Relaxed structures from a DFT study of interstitial H in amorphous In-Ga-Zn oxide (In:Ga:Zn = 3:1:1)

They can include metastable forms and reference structures, such as a clean host or a free molecule. Learned potentials proposed many of the starting structures, and made any amorphous part.

A periodic cell (Ga14In42O98Zn14), relaxed in r2SCAN:
168
Lattice="12.9117 0 0 0 12.9117 0 0 0 12.9117" pbc="T T T"
O 7.765 2.926 0.052
O 0.654 3.383 0.096
O 10.589 2.987 0.205
O 12.325 5.958 0.266
O 10.101 7.952 0.301
O 2.133 8.268 0.411
In 12.128 1.702 0.714
O 9.024 5.619 0.738
O 4.895 8.998 0.697
In 5.997 11.199 0.835
O 7.93 12.444 0.811
Zn 8.601 9.12 1.018
O 10.939 12.621 1.017
In 3.652 6.906 1.059
O 3.692 11.471 1.107
O 0.87 0.443 1.174
O 12.058 9.508 1.257
In 12.814 11.499 1.306
In 3.783 0.675 1.435
In 6.862 1.566 1.456
In 0.919 5.154 1.487
Ga 7.227 6.202 1.467
In 10.894 6.385 1.646
In 9.177 3.727 1.677
O 3.032 2.702 1.756
Zn 0.875 8.568 1.837
O 5.416 6.395 2.062
O 5.651 0.081 2.238
O 8.745 1.793 2.431
O 7.625 7.863 2.367
O 5.905 3.167 2.535
O 9.395 10.309 2.455
In 9.294 12.497 2.459
O 10.848 4.522 2.609
O 0.248 6.938 2.683
O 2.84 5.754 2.756
In 5.526 8.532 2.775
O 1.05 10.418 2.779
O 6.356 10.441 2.848
O 7.839 5.017 2.862
Zn 10.933 9.298 2.929
Zn 2.961 11.035 2.925
In 4.103 4.067 3.015
O 12.36 1.771 3.16
In 1.58 2.005 3.24
O 2.856 0.159 3.314
O 0.847 4.091 3.345
O 10.216 7.379 3.348
O 3.571 9.169 3.264
Zn 8.003 10.162 3.9
Zn 6.048 12.164 3.91
Ga 6.774 4.029 4.037
O 10.188 0.322 4.189
In 11.818 3.684 4.182
Zn 9.122 2.041 4.308
In 1.382 6.049 4.319
In 8.333 7.179 4.271
O 7.958 12.069 4.341
O 3.245 2.747 4.56
O 11.838 8.958 4.607
In 12.167 0.29 4.755
O 5.173 4.66 4.805
In 0.78 9.809 4.804
O 7.296 2.44 4.871
Ga 11.313 7.25 4.877
O 5.666 8.202 4.969
O 12.221 5.713 5.085
O 1.175 0.98 5.276
In 3.72 8.829 5.333
In 3.324 0.696 5.393
O 10.008 3.368 5.377
O 7.584 5.621 5.376
O 1.776 7.892 5.363
O 8.252 8.996 5.399
O 5.038 12.503 5.427
O 2.593 10.651 5.475
O 12.7 11.415 5.59
Zn 5.742 6.369 5.752
In 9.239 12.393 5.992
O 12.494 3.104 6.204
O 9.994 7.149 6.18
In 3.581 4.019 6.286
O 1.718 5.098 6.28
O 11.107 0.459 6.63
Ga 7.081 2.137 6.642
O 3.983 6.241 6.646
In 9.082 5.036 6.707
Ga 0.861 2 6.789
Zn 6.689 9.08 6.809
O 10.099 10.72 6.814
Ga 9.682 8.893 6.961
Zn 10.635 2.386 7.076
In 12.663 5.06 7.05
O 7.742 0.411 7.2
O 2.642 2.212 7.182
O 5.385 1.728 7.253
Ga 2.508 10.735 7.337
In 2.203 7.09 7.42
In 5.559 12.452 7.436
O 7.855 3.497 7.529
O 6.154 7.252 7.605
O 3.322 9.054 7.554
In 11.952 11.486 7.553
O 3.316 12.379 7.584
O 10.852 4.422 7.81
O 0.172 6.936 7.81
O 5.868 10.472 7.921
O 4.612 4.195 8.139
O 8.277 9.096 8.165
O 0.906 10.574 8.2
O 0.357 1.236 8.406
Ga 4.871 6.038 8.421
O 10.977 8.876 8.507
O 9.91 1.67 8.738
O 8.798 5.758 8.69
In 2.335 0.81 8.877
Ga 5.099 2.597 8.876
O 3.367 6.854 9.249
In 7.506 7.397 9.195
Zn 7.471 4.28 9.305
In 8.115 0.756 9.392
Zn 4.075 8.76 9.402
Ga 10.264 4.619 9.565
In 12.136 7.441 9.591
O 11.755 11.821 9.607
O 6.02 12.8 9.553
O 6.185 5.721 9.801
In 9.702 9.887 9.82
In 11.609 1.149 9.861
O 3.82 1.818 9.909
O 6.688 2.516 9.901
In 6.45 10.744 10.015
O 8.41 11.557 10.191
O 11.531 3.359 10.309
O 5.871 8.745 10.303
In 0.701 10.649 10.322
O 0.723 6.076 10.456
O 2.166 12.375 10.458
O 10.903 6.056 10.615
O 8.748 8.148 10.671
O 2.568 9.269 10.656
O 8.893 4.235 10.822
In 4.457 0.216 11.133
O 12.534 8.889 11.07
O 9.344 1.033 11.207
In 2.292 7.106 11.263
In 12.503 4.668 11.579
Zn 5.401 5.596 11.558
O 12.647 0.923 11.653
O 4.996 11.172 11.659
Zn 6.159 2.739 11.802
Ga 9.283 2.751 11.846
In 9.128 6.492 11.79
O 10.35 10.429 11.792
O 4.329 7.14 11.926
O 4.686 3.913 11.991
Ga 1.343 0.132 12.112
Ga 5.999 8.37 12.191
In 9.367 12.14 12.242
O 2.882 1.148 12.41
O 1.074 11.149 12.447
O 6.934 6.713 12.525
Ga 11.376 9.089 12.492
In 2.813 3.316 12.622
In 3.148 10.046 12.575
O 5.524 1.108 12.72
O 7.26 9.756 12.717
O 2.423 5.444 12.902
